Relaxed structures from a DFT study of interstitial H in amorphous InGaZnO4 (cooled at 270 K/ps)

They can include metastable forms and reference structures, such as a clean host or a free molecule. Learned potentials proposed many of the starting structures, and made any amorphous part.

A periodic cell (Ga24HIn24O96Zn24, charge -1), relaxed in r2SCAN:
169
Lattice="12.9061 0 0 0 12.9061 0 0 0 12.9061" pbc="T T T"
Zn 2.818 3.052 0.135
O 2.096 12.314 0.117
O 2.537 7.277 0.185
Zn 5.543 3.121 0.374
Zn 6.415 7.391 0.374
O 4.229 1.596 0.591
Ga 10.68 10.445 0.74
O 6.293 12.141 0.668
O 11.308 12.151 0.801
O 10.029 4.304 0.856
O 12.124 6.17 0.989
O 7.348 2.816 1.105
In 1.252 5.952 1.156
Zn 10.432 2.403 1.283
O 8.936 10.468 1.34
O 11.59 9.04 1.447
In 8.004 4.788 1.513
Zn 0.863 2.21 1.719
O 5.052 7.46 1.729
In 3.243 8.539 1.687
O 1.537 10.008 1.67
O 1.832 4.033 1.857
O 9.536 0.903 2.179
O 4.011 12.216 2.194
O 8.201 7.47 2.298
Zn 7.701 1.351 2.378
O 12.017 1.856 2.434
Zn 10.967 5.471 2.369
Ga 4.184 1.258 2.457
In 1.905 12.032 2.462
Ga 11.16 0.048 2.584
Ga 8.303 9.272 2.573
Zn 5.977 11.829 2.603
O 2.237 1.284 2.827
O 1.594 7.423 2.801
O 4.36 3.074 3.017
In 0.084 8.868 2.977
O 6.605 10.027 2.965
O 12.701 11.888 3.02
O 5.946 0.794 3.249
O 6.572 5.225 3.189
Ga 5.147 6.457 3.235
O 9.184 5.033 3.316
Ga 2.906 4.158 3.397
O 12.254 4.789 3.608
O 3.753 8.919 3.763
O 3.605 5.798 3.924
Ga 7.858 6.576 3.893
O 11.682 7.433 3.897
O 7.681 2.521 4.022
Zn 5.942 3.529 3.979
O 9.478 9.647 3.993
Ga 5.528 9.173 4.197
O 6.185 7.472 4.444
In 12.338 2.939 4.498
Ga 8.979 3.668 4.628
O 2.066 12.061 4.556
O 10.591 12.386 4.569
O 1.963 3.5 4.829
O 7.616 12.197 4.806
Zn 2.007 1.465 4.863
In 2.458 7.68 4.904
Ga 10.395 8.233 4.938
O 10.378 2.621 5.024
Ga 12.382 5.95 5.05
O 0.79 9.261 5.018
Ga 9.197 11.199 5
In 12.833 12.163 5.074
Ga 6.839 1.12 5.158
O 8.96 7.125 5.208
O 0.132 1.26 5.406
O 1.2 6.248 5.704
O 5.346 10.265 5.683
Zn 9.973 0.959 5.823
O 5.764 2.768 5.77
In 3.647 11.967 5.824
O 5.501 0.07 6.133
O 8.367 4.609 6.08
O 12.569 4.238 6.236
O 11.028 9.384 6.278
Ga 1.565 4.527 6.431
O 11.197 6.599 6.353
Ga 6.718 11.415 6.391
O 2.814 0.936 6.599
O 8.104 1.375 6.574
Ga 12.864 9.672 6.623
O 8.427 10.557 6.598
Ga 9.476 5.95 6.732
Zn 4.495 1.82 6.782
Zn 6.666 3.994 7.006
O 3.293 7.918 6.968
O 12.834 11.49 7.027
O 5.829 5.702 7.125
H 1.467 3.015 7.204
O 2.936 10.82 7.312
O 10.137 12.835 7.501
O 2.987 4.744 7.649
In 4.567 9.544 7.678
O 8.838 7.348 7.784
Zn 7.029 6.89 7.909
In 9.623 9.348 7.893
Zn 12.084 7.036 8.018
Zn 11.886 3.887 8.067
O 5.955 11.063 8.107
Ga 8.657 0.767 8.223
In 4.212 6.375 8.209
O 0.407 8.792 8.202
In 1.494 1.642 8.277
O 10.041 4.861 8.351
O 12.29 1.963 8.621
O 4.358 2.276 8.641
In 11.86 12.666 8.633
O 0.038 5.468 8.685
O 5.621 8.062 8.688
Zn 2.211 8.373 8.671
O 7.079 3.522 8.891
Zn 2.382 11.34 9.062
Ga 8.889 3.702 9.193
Ga 3.427 3.773 9.189
O 10.934 8.077 9.191
O 7.257 0.243 9.317
O 9.504 1.996 9.304
O 10.972 10.799 9.306
O 1.271 12.805 9.44
O 8.452 9.566 9.631
O 3.278 9.748 9.64
Zn 9.568 6.754 9.747
O 2.668 6.849 9.802
Ga 6.085 11.74 9.792
In 5.903 1.756 9.851
O 2.003 2.922 9.949
O 7.589 6.47 9.913
O 4.61 4.966 10.024
In 12.365 9.417 10.162
Zn 11.107 2.088 10.438
In 0.763 6.15 10.43
In 6.873 8.383 10.485
Ga 9.652 10.496 10.618
O 4.898 12.883 10.721
O 11.732 0.242 10.825
In 6.668 4.871 10.862
O 8.82 4.114 11.035
O 6.029 10.359 10.986
O 11.754 3.825 11.053
Zn 4.235 9.245 11.223
Zn 0.692 3.385 11.317
O 0.743 10.73 11.301
O 0.113 7.859 11.355
O 6.422 2.801 11.506
In 0.754 0.097 11.566
O 10.274 6.433 11.557
O 5.143 7.561 11.584
O 8.858 11.796 11.589
In 3.647 6.074 11.745
Ga 10.378 4.659 11.949
O 10.754 9.664 11.896
O 1.539 5.042 11.989
Zn 8.212 2.475 12.176
Zn 10.269 0.028 12.258
O 9.992 1.895 12.319
O 7.611 8.664 12.466
O 1.127 2.007 12.648
In 11.412 7.697 12.701
In 7.414 10.698 12.715
Ga 1.806 10.444 12.754
In 4.354 12.429 12.812
O 4.157 4.367 12.854
O 6.917 5.54 12.872
O 3.626 10.082 12.855

A periodic cell (Ga24HIn24O96Zn24, charge -1), relaxed in HSE06:
169
Lattice="12.9061 0 0 0 12.9061 0 0 0 12.9061" pbc="T T T"
Zn 2.827 3.039 0.132
O 2.118 12.319 0.086
O 2.551 7.249 0.195
Zn 5.546 3.132 0.36
Zn 6.396 7.376 0.354
O 4.243 1.596 0.587
O 6.268 12.098 0.643
Ga 10.665 10.423 0.749
O 10.023 4.308 0.847
O 11.273 12.13 0.825
O 12.144 6.177 0.999
O 7.352 2.826 1.104
In 1.263 5.943 1.147
Zn 10.431 2.398 1.271
O 8.92 10.434 1.332
O 11.606 9.035 1.448
In 8.001 4.79 1.51
Zn 0.868 2.204 1.72
O 5.054 7.476 1.73
In 3.239 8.533 1.679
O 1.536 10.025 1.681
O 1.836 4.038 1.856
O 9.542 0.917 2.204
O 4 12.223 2.175
O 8.205 7.471 2.312
Ga 4.192 1.256 2.448
Zn 7.704 1.368 2.388
O 12.017 1.874 2.427
Zn 10.973 5.447 2.357
In 1.914 12.032 2.479
Ga 11.164 0.063 2.583
Ga 8.288 9.269 2.587
Zn 5.956 11.816 2.577
O 2.251 1.279 2.827
O 1.6 7.429 2.787
O 4.368 3.07 3.004
In 0.091 8.848 2.975
O 6.603 10.031 2.991
O 12.714 11.941 3.026
O 5.949 0.78 3.239
O 6.572 5.226 3.186
Ga 5.155 6.465 3.226
O 9.174 5.014 3.305
Ga 2.923 4.161 3.382
O 12.229 4.784 3.632
O 3.757 8.9 3.76
O 3.614 5.801 3.897
Ga 7.86 6.569 3.893
O 11.694 7.443 3.916
O 7.673 2.514 4.037
Zn 5.938 3.527 3.985
O 9.471 9.649 3.999
Ga 5.526 9.164 4.207
O 6.19 7.468 4.44
In 12.306 2.945 4.513
Ga 8.966 3.668 4.63
O 2.071 12.049 4.56
O 10.591 12.379 4.585
O 2.005 3.511 4.826
O 7.626 12.202 4.839
Zn 2.01 1.49 4.867
In 2.455 7.693 4.9
Ga 10.39 8.233 4.931
O 0.78 9.256 5.018
Ga 9.199 11.194 5.013
O 10.363 2.63 5.053
Ga 12.389 5.955 5.056
In 12.841 12.186 5.071
Ga 6.831 1.117 5.17
O 8.974 7.111 5.199
O 0.136 1.276 5.376
O 1.215 6.25 5.679
O 5.351 10.249 5.693
Zn 9.949 0.949 5.826
O 5.76 2.762 5.775
In 3.635 11.979 5.835
O 5.487 0.058 6.117
O 8.355 4.621 6.069
O 12.61 4.233 6.242
O 11.02 9.358 6.292
Ga 1.594 4.531 6.403
O 11.203 6.572 6.359
Ga 6.715 11.405 6.386
O 2.811 0.931 6.601
O 8.09 1.369 6.589
Ga 12.849 9.676 6.619
O 8.428 10.545 6.603
Ga 9.48 5.941 6.734
Zn 4.496 1.806 6.796
Zn 6.66 3.998 7.009
O 3.3 7.926 6.965
O 12.809 11.495 7.008
O 5.819 5.703 7.146
H 1.517 2.995 7.189
O 2.952 10.822 7.31
O 10.124 12.843 7.524
O 2.975 4.761 7.657
In 4.574 9.55 7.677
O 8.835 7.335 7.778
Zn 7.022 6.894 7.92
In 9.608 9.33 7.889
Zn 12.062 7.042 8.027
Zn 11.897 3.899 8.063
O 5.951 11.076 8.104
Ga 8.648 0.775 8.236
In 4.206 6.384 8.206
O 0.401 8.809 8.204
In 1.479 1.654 8.287
O 10.041 4.838 8.329
O 12.29 1.945 8.609
O 4.382 2.296 8.646
In 11.846 12.667 8.635
O 0.01 5.488 8.725
O 5.616 8.072 8.684
Zn 2.213 8.389 8.652
O 7.087 3.534 8.897
Zn 2.4 11.353 9.053
Ga 8.893 3.705 9.194
Ga 3.43 3.779 9.181
O 10.924 8.096 9.195
O 7.247 0.254 9.327
O 9.495 1.999 9.314
O 10.984 10.804 9.325
O 1.288 12.816 9.44
O 8.463 9.537 9.636
O 3.279 9.755 9.631
Zn 9.555 6.793 9.78
O 2.676 6.864 9.793
Ga 6.076 11.749 9.789
In 5.903 1.76 9.86
O 2.009 2.928 9.94
O 7.583 6.484 9.927
O 4.607 4.972 10.021
In 12.368 9.426 10.163
In 0.788 6.178 10.427
Zn 11.091 2.075 10.452
In 6.853 8.39 10.479
Ga 9.662 10.466 10.62
O 4.896 12.89 10.721
O 11.753 0.244 10.828
In 6.67 4.875 10.85
O 8.826 4.126 11.03
O 6.029 10.363 10.97
O 11.748 3.797 11.077
Zn 4.224 9.247 11.222
Zn 0.697 3.393 11.318
O 0.113 7.87 11.343
O 0.735 10.731 11.316
In 0.774 0.097 11.546
O 6.425 2.816 11.493
O 10.298 6.436 11.569
O 5.131 7.555 11.569
O 8.868 11.763 11.591
In 3.65 6.069 11.738
Ga 10.383 4.663 11.944
O 10.754 9.645 11.908
O 1.532 5.054 11.972
Zn 8.213 2.494 12.176
Zn 10.279 0.007 12.253
O 9.976 1.869 12.325
O 7.581 8.663 12.449
O 1.138 2.002 12.64
In 11.441 7.694 12.704
In 7.416 10.686 12.7
O 4.149 4.366 12.835
Ga 1.801 10.456 12.766
In 4.349 12.445 12.804
O 6.916 5.525 12.867
O 3.602 10.049 12.862

A periodic cell (Ga24HIn24O96Zn24, charge -1), relaxed in r2SCAN:
169
Lattice="12.9061 0 0 0 12.9061 0 0 0 12.9061" pbc="T T T"
O 2.307 12.266 0.025
Zn 2.827 2.925 0.296
O 2.517 7.149 0.263
Zn 6.313 7.379 0.348
Zn 5.524 2.992 0.391
Ga 10.666 10.449 0.707
O 6.09 12.051 0.71
O 4.245 1.499 0.82
O 11.327 12.144 0.798
O 9.992 4.251 0.861
O 12.051 6.113 0.965
O 7.353 2.789 1.068
In 1.168 5.929 1.205
Zn 10.408 2.35 1.3
O 8.909 10.481 1.278
O 11.593 9.054 1.403
In 7.947 4.763 1.502
Zn 0.759 2.163 1.671
In 3.227 8.481 1.686
O 1.589 10.06 1.695
O 1.767 3.999 1.809
O 5.022 7.384 1.762
O 9.52 0.815 2.127
Zn 10.88 5.417 2.318
O 8.244 7.481 2.306
Zn 7.732 1.362 2.388
O 11.978 1.797 2.497
Ga 8.277 9.285 2.504
O 2.129 1.147 2.609
In 1.909 11.97 2.558
Ga 11.149 12.896 2.587
Zn 6.007 11.858 2.687
O 1.467 7.487 2.849
Ga 4.157 1.232 2.858
O 6.584 9.993 2.876
O 4.326 3.153 2.976
In 0.072 9.111 2.971
O 4.029 12.063 3.029
O 12.583 11.608 3.062
O 6.037 0.861 3.243
O 6.555 5.199 3.189
O 9.153 5.062 3.299
Ga 5.095 6.376 3.271
Ga 2.808 4.113 3.407
O 12.194 4.996 3.658
O 3.743 8.903 3.76
O 3.496 5.786 3.931
Ga 7.847 6.576 3.878
O 11.625 7.718 3.893
O 9.424 9.779 3.935
O 7.768 2.543 4.007
Zn 5.94 3.472 3.967
Ga 5.54 9.136 4.128
O 6.167 7.431 4.434
In 12.458 3.182 4.579
O 1.66 3.321 4.57
Ga 9.003 3.715 4.642
O 10.591 12.455 4.567
Zn 1.87 1.369 4.684
O 1.811 12.174 4.671
O 7.585 12.213 4.71
O 3.743 1.187 4.909
Ga 12.354 6.328 4.879
In 2.432 7.687 4.895
Ga 10.257 8.414 4.875
Ga 9.159 11.319 4.952
O 10.494 2.794 5.055
O 0.792 9.292 5.073
In 12.707 11.984 5.129
Ga 6.908 1.151 5.204
O 8.979 7.166 5.182
In 3.867 11.986 5.273
O 12.794 1.201 5.45
O 5.438 10.262 5.593
Zn 10.119 1.085 5.807
O 5.889 2.799 5.777
O 1.059 6.356 5.783
O 8.355 4.673 6.071
O 5.679 0.078 6.265
O 11.007 9.292 6.335
H 12.887 1.478 6.38
O 11.258 6.362 6.374
Ga 6.753 11.43 6.412
O 8.267 1.401 6.524
Zn 4.432 1.796 6.591
O 12.835 3.784 6.618
O 8.503 10.662 6.587
Ga 9.475 5.986 6.712
Ga 12.842 9.601 6.677
Zn 6.646 4.062 6.996
O 3.234 7.965 6.959
Ga 1.201 4.997 7.058
O 5.763 5.741 7.138
O 3.211 11.163 7.064
O 12.832 11.405 7.106
O 10.304 0.014 7.478
In 4.543 9.62 7.569
O 2.887 4.76 7.704
O 8.807 7.365 7.765
Zn 6.986 6.926 7.907
In 9.577 9.382 7.922
Zn 11.958 7.071 8.028
O 6.096 10.916 8.111
Ga 8.771 0.766 8.178
Zn 11.734 3.8 8.224
In 1.518 1.67 8.267
In 4.177 6.417 8.257
O 0.355 8.746 8.264
O 4.446 2.323 8.44
O 10.045 4.883 8.396
O 0.134 5.543 8.601
O 5.552 8.104 8.662
Zn 2.19 8.445 8.682
Zn 2.405 11.527 8.707
In 11.926 12.639 8.734
O 12.305 1.962 8.761
O 7.091 3.581 8.875
O 7.33 0.221 9.213
Ga 3.476 3.719 9.162
Ga 8.887 3.721 9.224
O 10.871 8.071 9.232
O 9.508 2.018 9.321
O 10.894 10.795 9.322
O 3.234 9.893 9.479
O 1.188 12.722 9.492
In 6.002 1.791 9.672
O 8.393 9.556 9.653
Ga 6.139 11.735 9.721
Zn 9.482 6.793 9.806
O 2.663 6.928 9.815
O 2.021 2.947 9.926
O 7.526 6.484 9.913
O 4.591 4.96 10.009
In 12.306 9.443 10.215
In 0.788 6.188 10.439
Zn 11.104 2.057 10.512
In 6.779 8.399 10.477
O 4.968 0.061 10.572
Ga 9.572 10.514 10.641
O 11.694 0.195 10.892
In 6.631 4.855 10.877
O 11.756 3.864 11.023
O 5.949 10.403 10.974
O 8.796 4.123 11.059
Zn 4.134 9.23 11.085
Zn 0.714 3.362 11.318
O 0.058 7.847 11.357
O 6.395 2.738 11.454
O 5.057 7.533 11.544
O 0.61 10.702 11.477
In 0.751 0.025 11.595
O 10.204 6.432 11.598
O 8.768 11.811 11.614
In 3.622 5.984 11.797
O 10.681 9.65 11.88
Ga 10.373 4.654 11.962
O 1.506 5.039 11.962
Zn 8.191 2.459 12.141
Zn 10.222 0.008 12.287
O 9.981 1.89 12.317
O 7.504 8.665 12.467
O 1.104 1.946 12.62
In 4.404 12.641 12.594
In 11.369 7.687 12.716
In 7.306 10.694 12.725
O 4.145 4.222 12.795
O 3.575 9.815 12.83
Ga 1.864 10.422 12.752
O 6.868 5.541 12.869

A periodic cell (Ga24HIn24O96Zn24, charge -1), relaxed in HSE06:
169
Lattice="12.9061 0 0 0 12.9061 0 0 0 12.9061" pbc="T T T"
Zn 2.834 2.914 0.303
O 2.533 7.088 0.283
Zn 6.301 7.365 0.338
Zn 5.531 2.999 0.375
Ga 10.642 10.415 0.712
O 6.052 12.01 0.683
O 4.259 1.504 0.824
O 11.292 12.104 0.822
O 9.99 4.24 0.855
O 12.066 6.105 0.967
O 7.354 2.794 1.068
In 1.168 5.904 1.196
Zn 10.406 2.324 1.287
O 8.886 10.448 1.272
O 11.603 9.04 1.399
In 7.944 4.756 1.501
Zn 0.763 2.123 1.663
In 3.209 8.457 1.678
O 1.588 10.105 1.7
O 1.763 3.988 1.801
O 5.016 7.39 1.762
O 9.509 0.806 2.141
Zn 10.885 5.389 2.311
O 8.233 7.491 2.317
Zn 7.725 1.366 2.396
O 11.975 1.758 2.454
Ga 8.253 9.288 2.522
O 2.137 1.104 2.598
In 1.903 11.944 2.646
Ga 11.139 12.887 2.583
Zn 5.956 11.84 2.653
O 1.462 7.508 2.832
Ga 4.154 1.224 2.875
O 6.572 9.996 2.902
O 4.313 3.14 2.986
In 0.073 9.12 2.967
O 12.579 11.599 3.097
O 4.011 12.04 3.084
O 6.03 0.836 3.234
O 6.546 5.2 3.186
O 9.135 5.051 3.282
Ga 5.088 6.38 3.265
Ga 2.801 4.109 3.396
O 12.174 5.009 3.684
O 3.739 8.876 3.753
O 3.486 5.78 3.908
Ga 7.837 6.575 3.872
O 11.63 7.747 3.907
O 9.405 9.781 3.948
O 7.755 2.537 4.017
Zn 5.93 3.471 3.969
Ga 5.526 9.131 4.14
O 6.159 7.427 4.429
O 1.637 3.308 4.534
In 12.456 3.221 4.632
Ga 8.993 3.715 4.634
O 10.58 12.452 4.573
Zn 1.868 1.376 4.702
O 1.793 12.196 4.726
O 7.595 12.223 4.758
O 3.743 1.192 4.908
Ga 12.351 6.355 4.883
In 2.423 7.7 4.892
Ga 10.246 8.417 4.877
O 10.49 2.801 5.029
Ga 9.158 11.316 4.973
O 0.793 9.283 5.075
In 12.681 12.019 5.143
Ga 6.907 1.153 5.222
O 8.986 7.15 5.167
In 3.869 12.009 5.302
O 12.767 1.225 5.46
O 5.438 10.253 5.604
Zn 10.11 1.094 5.799
O 5.891 2.802 5.781
O 1.064 6.365 5.773
O 8.369 4.672 6.069
O 5.672 0.08 6.269
O 10.998 9.28 6.342
H 12.876 1.48 6.389
O 11.263 6.372 6.378
Ga 6.752 11.427 6.408
O 8.271 1.415 6.532
Zn 4.43 1.81 6.597
O 12.852 3.816 6.639
O 8.505 10.651 6.601
Ga 9.484 5.984 6.711
Ga 12.83 9.607 6.668
Zn 6.653 4.072 6.995
O 3.249 7.97 6.953
Ga 1.204 5.038 7.081
O 3.226 11.16 7.064
O 12.798 11.405 7.091
O 5.767 5.747 7.161
O 10.309 0.029 7.487
In 4.552 9.626 7.572
O 2.887 4.786 7.72
O 8.813 7.362 7.754
Zn 6.99 6.939 7.921
In 9.573 9.373 7.924
Zn 11.947 7.085 8.037
O 6.096 10.928 8.107
Ga 8.781 0.781 8.178
In 1.526 1.675 8.242
Zn 11.75 3.797 8.243
In 4.186 6.428 8.262
O 0.35 8.77 8.263
O 4.478 2.352 8.447
O 10.059 4.876 8.388
O 0.149 5.58 8.618
Zn 2.192 8.455 8.648
O 5.553 8.116 8.663
Zn 2.419 11.527 8.707
In 11.925 12.644 8.735
O 12.315 1.95 8.754
O 7.11 3.597 8.879
O 7.341 0.235 9.209
Ga 3.482 3.726 9.161
Ga 8.901 3.733 9.227
O 10.867 8.089 9.239
O 9.512 2.031 9.318
O 10.901 10.8 9.338
O 3.238 9.893 9.467
O 1.18 12.716 9.465
In 6.028 1.808 9.659
O 8.401 9.534 9.655
Ga 6.152 11.747 9.712
Zn 9.48 6.823 9.836
O 2.684 6.955 9.805
O 2.029 2.943 9.906
O 7.53 6.5 9.926
O 4.595 4.965 10.015
In 12.307 9.455 10.22
In 0.83 6.223 10.435
Zn 11.095 2.044 10.519
In 6.766 8.408 10.476
O 4.998 0.087 10.551
Ga 9.578 10.487 10.643
O 11.717 0.196 10.895
In 6.641 4.864 10.869
O 11.753 3.838 11.034
O 5.95 10.413 10.958
O 8.805 4.133 11.057
Zn 4.118 9.211 11.08
Zn 0.725 3.36 11.305
O 0.061 7.856 11.343
O 6.403 2.752 11.437
In 0.783 0.029 11.55
O 5.057 7.515 11.531
O 0.599 10.708 11.487
O 10.234 6.427 11.609
O 8.778 11.78 11.618
In 3.636 5.968 11.801
O 1.508 5.042 11.931
O 10.679 9.626 11.885
Ga 10.383 4.649 11.962
Zn 8.194 2.475 12.143
O 9.966 1.861 12.315
Zn 10.24 12.892 12.285
O 7.474 8.67 12.455
O 1.118 1.934 12.604
In 4.431 12.702 12.551
In 11.401 7.677 12.715
In 7.302 10.688 12.71
O 4.142 4.216 12.788
O 3.522 9.728 12.827
Ga 1.871 10.451 12.751
O 2.377 12.269 12.794
O 6.875 5.526 12.866

A periodic cell (Ga24HIn24O96Zn24, charge -1), relaxed in r2SCAN:
169
Lattice="12.9061 0 0 0 12.9061 0 0 0 12.9061" pbc="T T T"
O 4.132 4.209 0
O 2.498 7.122 0.229
Zn 2.798 2.916 0.389
Zn 5.517 2.966 0.405
Zn 6.39 7.377 0.387
Ga 10.645 10.381 0.702
O 6.104 12.08 0.748
O 10.028 4.181 0.791
O 11.34 12.055 0.751
O 4.225 1.498 0.85
O 12.07 6.032 1.016
O 7.352 2.767 1.054
Zn 10.377 2.264 1.216
In 1.193 5.904 1.246
O 8.9 10.464 1.292
O 11.565 8.997 1.427
In 7.981 4.728 1.479
Zn 0.707 2.156 1.703
O 4.992 7.313 1.708
In 3.218 8.471 1.658
O 1.582 10.069 1.659
O 1.733 3.977 1.899
O 9.454 0.703 1.995
O 11.901 1.661 2.299
O 8.209 7.444 2.253
Zn 7.73 1.338 2.382
Zn 10.955 5.237 2.354
Ga 8.247 9.25 2.482
Ga 11.115 12.829 2.514
O 2.083 1.148 2.64
In 1.899 11.96 2.562
Zn 6.037 11.877 2.745
O 1.47 7.485 2.823
O 6.554 9.957 2.831
Ga 4.114 1.237 2.889
O 4.281 3.162 3.018
In 0.081 9.141 2.978
O 4.04 12.08 3.016
O 12.539 11.529 3.07
O 6.566 5.175 3.169
Ga 5.099 6.358 3.249
O 6.012 0.929 3.26
O 9.175 5 3.267
Ga 2.781 4.122 3.507
O 3.753 8.877 3.73
O 12.162 4.896 3.822
Ga 7.854 6.545 3.839
Zn 5.949 3.439 3.932
O 11.643 7.719 3.896
O 9.378 9.743 3.926
O 7.805 2.53 4.006
O 3.502 5.808 3.953
Ga 5.54 9.122 4.12
O 6.186 7.414 4.401
O 10.523 12.462 4.498
O 1.803 12.039 4.646
O 7.493 12.151 4.59
Zn 1.803 1.39 4.737
Ga 9.026 3.702 4.668
O 1.703 3.418 4.779
O 3.681 1.176 4.899
Ga 12.354 6.349 4.894
In 2.454 7.666 4.896
Ga 10.262 8.418 4.857
Ga 9.099 11.324 4.874
In 12.512 3.23 5.03
O 9.031 7.107 5.114
O 0.832 9.191 5.069
In 12.675 12.144 5.099
Ga 6.866 1.137 5.161
O 10.501 2.809 5.191
In 3.829 11.973 5.26
O 12.895 1.239 5.501
O 5.439 10.233 5.595
Zn 10.132 1.042 5.781
O 5.879 2.792 5.766
O 1.06 6.346 5.808
O 8.379 4.66 6.112
O 5.646 0.068 6.224
O 11.022 9.252 6.337
O 11.292 6.321 6.426
Ga 6.731 11.437 6.388
O 8.248 1.253 6.458
Zn 4.385 1.811 6.571
Ga 12.873 9.63 6.616
O 8.5 10.721 6.553
Ga 9.479 6.022 6.7
Zn 6.606 4.087 6.967
O 3.251 7.973 6.972
O 12.82 11.41 7.033
O 12.885 3.801 7.065
O 3.219 11.171 7.071
Ga 1.233 5.12 7.187
O 5.771 5.773 7.172
O 10.337 12.904 7.484
In 4.559 9.64 7.577
O 8.798 7.441 7.69
H 11.716 1.952 7.845
O 2.924 4.844 7.758
In 1.488 1.702 7.943
Zn 7.002 6.974 7.897
In 9.569 9.432 7.902
Zn 11.972 7.229 7.99
Ga 8.769 0.722 8.135
O 6.106 10.955 8.108
In 4.21 6.459 8.323
O 0.353 8.841 8.266
O 4.434 2.347 8.434
O 9.985 5.043 8.499
O 12.259 1.775 8.625
Zn 2.192 8.518 8.636
Zn 11.819 4.268 8.685
O 0.23 5.819 8.724
O 5.576 8.138 8.684
Zn 2.46 11.575 8.728
In 11.973 12.48 8.712
O 7.061 3.591 8.855
O 9.563 2.087 9.115
O 7.364 0.246 9.248
Ga 3.431 3.712 9.171
Ga 8.854 3.748 9.161
O 10.85 8.102 9.251
O 10.859 10.771 9.34
O 1.2 12.779 9.41
O 3.266 9.934 9.476
O 8.357 9.585 9.617
In 5.984 1.793 9.656
O 1.86 2.98 9.724
Ga 6.171 11.735 9.739
Zn 9.509 6.769 9.777
O 7.55 6.496 9.902
O 2.771 7.097 9.873
O 4.555 4.937 10.069
In 12.28 9.44 10.26
Zn 10.983 1.96 10.463
In 6.8 8.407 10.496
O 4.99 0.065 10.58
In 0.962 6.364 10.578
Ga 9.537 10.468 10.661
O 11.719 3.81 10.765
O 11.718 0.193 10.852
In 6.644 4.859 10.856
O 8.781 4.069 11.018
O 5.96 10.409 10.995
Zn 4.112 9.165 11.06
Zn 0.731 3.361 11.256
O 6.356 2.748 11.445
O 0.624 10.747 11.42
In 0.802 0.072 11.524
O 0.065 7.924 11.48
O 10.28 6.366 11.563
O 5.113 7.518 11.571
O 8.763 11.791 11.618
Ga 10.367 4.583 11.885
In 3.73 5.958 11.899
O 10.648 9.586 11.881
O 1.504 4.993 11.973
Zn 8.141 2.422 12.124
O 9.931 1.839 12.215
Zn 10.244 12.863 12.284
O 7.545 8.678 12.475
O 1.097 1.978 12.594
In 4.424 12.651 12.609
Ga 1.858 10.441 12.717
In 11.352 7.61 12.779
O 3.549 9.775 12.797
In 7.294 10.708 12.752
O 6.905 5.531 12.852
O 2.33 12.278 12.879
